Relaxed surfaces of Mn5Ga3 (P4/mmm)

Miller indices refer to the conventional cell with roughly a = 3.9 Å, c = 7.3 Å. A slab's termination, or an adsorbate's site, needn't be the most stable one. Unless it was free, the lattice is the bulk crystal's, which may come from another functional.

A (112) slab (30 Ga and 50 Mn atoms), relaxed in r2SCAN:
80
Lattice="5.5604 0 0 0 18.2826 0 0 0 23.1295" pbc="T T F"
Ga 2.78 6.274 6.915
Ga 2.78 15.415 6.915
Ga 0 1.657 7.043
Ga 0 6.258 7.011
Ga 0 10.798 7.043
Ga 0 15.399 7.011
Mn 2.78 1.686 7.116
Mn 1.382 3.998 7.097
Mn 4.178 3.998 7.097
Mn 1.39 8.498 7.09
Mn 4.17 8.498 7.09
Mn 2.78 10.828 7.116
Mn 1.382 13.14 7.097
Mn 4.178 13.14 7.097
Mn 1.39 17.64 7.09
Mn 4.17 17.64 7.09
Mn 0 0.024 9.32
Ga 0 4.59 9.332
Ga 2.78 4.587 9.332
Mn 0 9.166 9.32
Ga 0 13.731 9.332
Ga 2.78 13.729 9.332
Ga 2.78 0.002 9.353
Mn 1.388 2.31 9.372
Mn 4.172 2.31 9.372
Mn 1.388 6.833 9.371
Mn 4.173 6.833 9.371
Ga 2.78 9.143 9.353
Mn 1.388 11.451 9.372
Mn 4.172 11.451 9.372
Mn 1.388 15.975 9.371
Mn 4.173 15.975 9.371
Mn 1.388 0.622 11.574
Mn 4.173 0.622 11.574
Ga 0 2.88 11.565
Ga 2.78 2.88 11.565
Mn 1.388 5.137 11.555
Mn 4.173 5.137 11.555
Ga 0 7.45 11.565
Mn 2.78 7.45 11.565
Mn 1.388 9.763 11.574
Mn 4.173 9.763 11.574
Ga 0 12.021 11.565
Ga 2.78 12.021 11.565
Mn 1.388 14.279 11.555
Mn 4.173 14.279 11.555
Ga 0 16.592 11.565
Mn 2.78 16.592 11.565
Ga 0 1.169 13.798
Ga 2.78 1.172 13.798
Mn 1.388 3.449 13.758
Mn 4.172 3.449 13.758
Mn 0 5.735 13.81
Ga 2.78 5.757 13.777
Mn 1.388 8.067 13.759
Mn 4.173 8.067 13.759
Ga 0 10.311 13.798
Ga 2.78 10.313 13.798
Mn 1.388 12.59 13.758
Mn 4.172 12.59 13.758
Mn 0 14.876 13.81
Ga 2.78 14.898 13.777
Mn 1.388 17.208 13.759
Mn 4.173 17.208 13.759
Mn 1.382 1.761 16.032
Mn 4.178 1.761 16.032
Mn 2.78 4.073 16.014
Mn 1.39 6.402 16.039
Mn 4.17 6.402 16.039
Mn 1.382 10.902 16.032
Mn 4.178 10.902 16.032
Mn 2.78 13.214 16.014
Mn 1.39 15.543 16.039
Mn 4.17 15.543 16.039
Ga 0 4.102 16.086
Ga 0 8.643 16.118
Ga 0 13.244 16.086
Ga 0 17.784 16.118
Ga 2.78 8.627 16.214
Ga 2.78 17.768 16.214

A (100) slab (18 Ga and 30 Mn atoms), relaxed in r2SCAN with the first 16 atoms held:
48
Lattice="3.9318 0 0 0 14.5114 0 0 0 24.1096" pbc="T T F"
Mn 0 0 11.072
Mn 1.966 1.832 11.072
Ga 0 3.628 11.072
Mn 1.966 5.423 11.072
Mn 0 7.256 11.072
Mn 1.966 9.088 11.072
Ga 0 10.884 11.072
Mn 1.966 12.679 11.072
Ga 1.966 0 13.038
Mn 0 1.832 13.038
Ga 1.966 3.628 13.038
Mn 0 5.423 13.038
Ga 1.966 7.256 13.038
Mn 0 9.088 13.038
Ga 1.966 10.884 13.038
Mn 0 12.679 13.038
Ga 0 3.628 7.017
Ga 0 10.884 7.017
Mn 0 0 7.125
Mn 1.966 1.862 7.068
Mn 1.966 5.393 7.068
Mn 0 7.256 7.125
Mn 1.966 9.118 7.068
Mn 1.966 12.649 7.068
Ga 1.966 0 9.092
Mn 0 1.854 9.094
Ga 1.966 3.628 9.089
Mn 0 5.402 9.094
Ga 1.966 7.256 9.092
Mn 0 9.11 9.094
Ga 1.966 10.884 9.089
Mn 0 12.657 9.094
Mn 0 0 15.036
Mn 1.966 1.865 14.996
Mn 1.966 5.391 14.996
Mn 0 7.256 15.036
Mn 1.966 9.121 14.996
Mn 1.966 12.646 14.996
Ga 0 3.628 15.056
Ga 0 10.884 15.056
Ga 1.966 0 16.898
Ga 1.966 7.256 16.898
Mn 0 1.805 17.067
Ga 1.966 3.628 17.077
Mn 0 5.451 17.067
Mn 0 9.061 17.067
Ga 1.966 10.884 17.077
Mn 0 12.707 17.067

A (113) slab (36 Ga and 60 Mn atoms, net moment 4.5 μB), relaxed in r2SCAN:
96
Lattice="5.5604 0 0 0 22.1099 0 0 0 25.2285" pbc="T T F"
Ga 0 0.793 7.289
Mn 1.387 2.933 7.317
Mn 4.174 2.933 7.317
Ga 2.78 0.824 7.418
Mn 1.394 13.764 7.649
Mn 4.167 13.764 7.649
Ga 2.78 5.077 7.861
Mn 0 5.057 8.018
Ga 0 15.998 8.014
Mn 2.78 15.973 8.092
Mn 1.401 7.243 8.465
Mn 4.159 7.243 8.465
Mn 1.387 18.187 8.596
Mn 4.174 18.187 8.596
Ga 0 9.445 8.696
Ga 2.78 9.44 8.787
Ga 2.78 20.395 8.833
Ga 0 20.406 8.865
Mn 1.374 11.538 9.414
Mn 4.186 11.538 9.414
Mn 1.377 0.42 9.506
Mn 4.183 0.42 9.506
Ga 0 2.711 9.704
Mn 2.78 2.723 9.683
Mn 0 13.786 9.919
Ga 2.78 13.76 9.958
Mn 1.399 4.962 10.263
Mn 4.161 4.962 10.263
Mn 1.39 16.005 10.431
Mn 4.171 16.005 10.431
Ga 0 7.194 10.715
Ga 2.78 7.204 10.727
Ga 0 18.214 10.907
Ga 2.78 18.218 10.911
Mn 1.385 9.394 11.186
Mn 4.175 9.394 11.186
Mn 1.389 20.406 11.222
Mn 4.171 20.406 11.222
Mn 0 0.561 11.714
Ga 2.78 0.555 11.725
Mn 2.78 11.629 11.728
Ga 0 11.641 11.757
Mn 1.391 2.814 12.038
Mn 4.169 2.814 12.038
Mn 1.39 13.893 12.244
Mn 4.17 13.893 12.244
Ga 0 5.044 12.523
Ga 2.78 5.037 12.528
Ga 0 16.109 12.7
Ga 2.78 16.102 12.706
Mn 1.39 7.253 12.985
Mn 4.17 7.253 12.985
Mn 1.389 18.332 13.19
Mn 4.171 18.332 13.19
Mn 0 9.517 13.501
Ga 2.78 9.505 13.471
Ga 0 20.591 13.504
Mn 2.78 20.585 13.515
Mn 1.391 0.74 14.006
Mn 4.169 0.74 14.006
Mn 1.395 11.752 14.042
Mn 4.165 11.752 14.042
Ga 0 2.928 14.317
Ga 2.78 2.932 14.322
Ga 0 13.942 14.501
Ga 2.78 13.952 14.514
Mn 1.391 5.141 14.797
Mn 4.17 5.141 14.797
Mn 1.381 16.184 14.965
Mn 4.179 16.184 14.965
Ga 0 7.386 15.27
Mn 2.78 7.36 15.31
Mn 0 18.423 15.545
Ga 2.78 18.435 15.524
Mn 1.403 20.726 15.723
Mn 4.157 20.726 15.723
Mn 1.406 9.608 15.814
Mn 4.154 9.608 15.814
Ga 2.78 0.74 16.364
Ga 0 0.751 16.396
Ga 0 11.707 16.442
Ga 2.78 11.701 16.532
Mn 1.393 2.959 16.632
Mn 4.167 2.959 16.632
Mn 1.379 13.904 16.764
Mn 4.181 13.904 16.764
Mn 0 5.173 17.137
Ga 2.78 5.148 17.215
Mn 2.78 16.089 17.211
Ga 0 16.069 17.368
Mn 1.387 7.382 17.579
Mn 4.174 7.382 17.579
Ga 0 20.322 17.81
Mn 1.393 18.213 17.912
Mn 4.167 18.213 17.912
Ga 2.78 20.353 17.94

A (111) slab (24 Ga and 40 Mn atoms), relaxed in r2SCAN:
64
Lattice="5.5604 0 0 0 15.5403 0 0 0 24.6646" pbc="T T F"
Mn 0 6.885 7.097
Ga 2.78 6.713 7.156
Mn 1.389 4.556 7.768
Mn 4.171 4.556 7.768
Mn 1.383 12.283 7.81
Mn 4.177 12.283 7.81
Ga 0 2.343 8.208
Ga 0 10.094 8.222
Ga 2.78 10.113 8.229
Ga 2.78 2.37 8.313
Mn 1.385 0.195 8.98
Mn 4.175 0.195 8.98
Mn 1.404 8.01 9.034
Mn 4.156 8.01 9.034
Mn 0 13.54 9.689
Ga 2.78 13.554 9.668
Ga 0 5.811 9.754
Mn 2.78 5.787 9.755
Mn 1.388 3.586 10.423
Mn 4.173 3.586 10.423
Mn 1.39 11.312 10.401
Mn 4.171 11.312 10.401
Ga 0 1.41 10.999
Ga 2.78 1.413 10.995
Ga 0 9.156 10.992
Ga 2.78 9.16 11.016
Mn 1.394 7.019 11.704
Mn 4.166 7.019 11.704
Mn 1.39 14.789 11.664
Mn 4.171 14.789 11.664
Ga 0 12.553 12.309
Mn 2.78 12.554 12.299
Mn 0 4.788 12.366
Ga 2.78 4.789 12.356
Mn 1.39 2.553 13
Mn 4.17 2.553 13
Mn 1.386 10.323 12.96
Mn 4.174 10.323 12.96
Ga 0 8.182 13.649
Ga 0 0.389 13.67
Ga 2.78 0.392 13.665
Ga 2.78 8.186 13.673
Mn 1.392 13.756 14.241
Mn 4.168 13.756 14.241
Mn 1.39 6.03 14.264
Mn 4.17 6.03 14.264
Ga 2.78 11.531 14.911
Mn 0 11.555 14.91
Ga 0 3.788 14.996
Mn 2.78 3.802 14.976
Mn 1.376 9.331 15.631
Mn 4.184 9.331 15.631
Mn 1.395 1.607 15.684
Mn 4.166 1.607 15.684
Ga 0 7.229 16.436
Ga 2.78 7.248 16.443
Ga 0 14.972 16.352
Ga 2.78 14.999 16.455
Mn 1.397 5.059 16.855
Mn 4.163 5.059 16.855
Mn 1.391 12.786 16.896
Mn 4.169 12.786 16.896
Ga 0 10.629 17.509
Mn 2.78 10.458 17.568
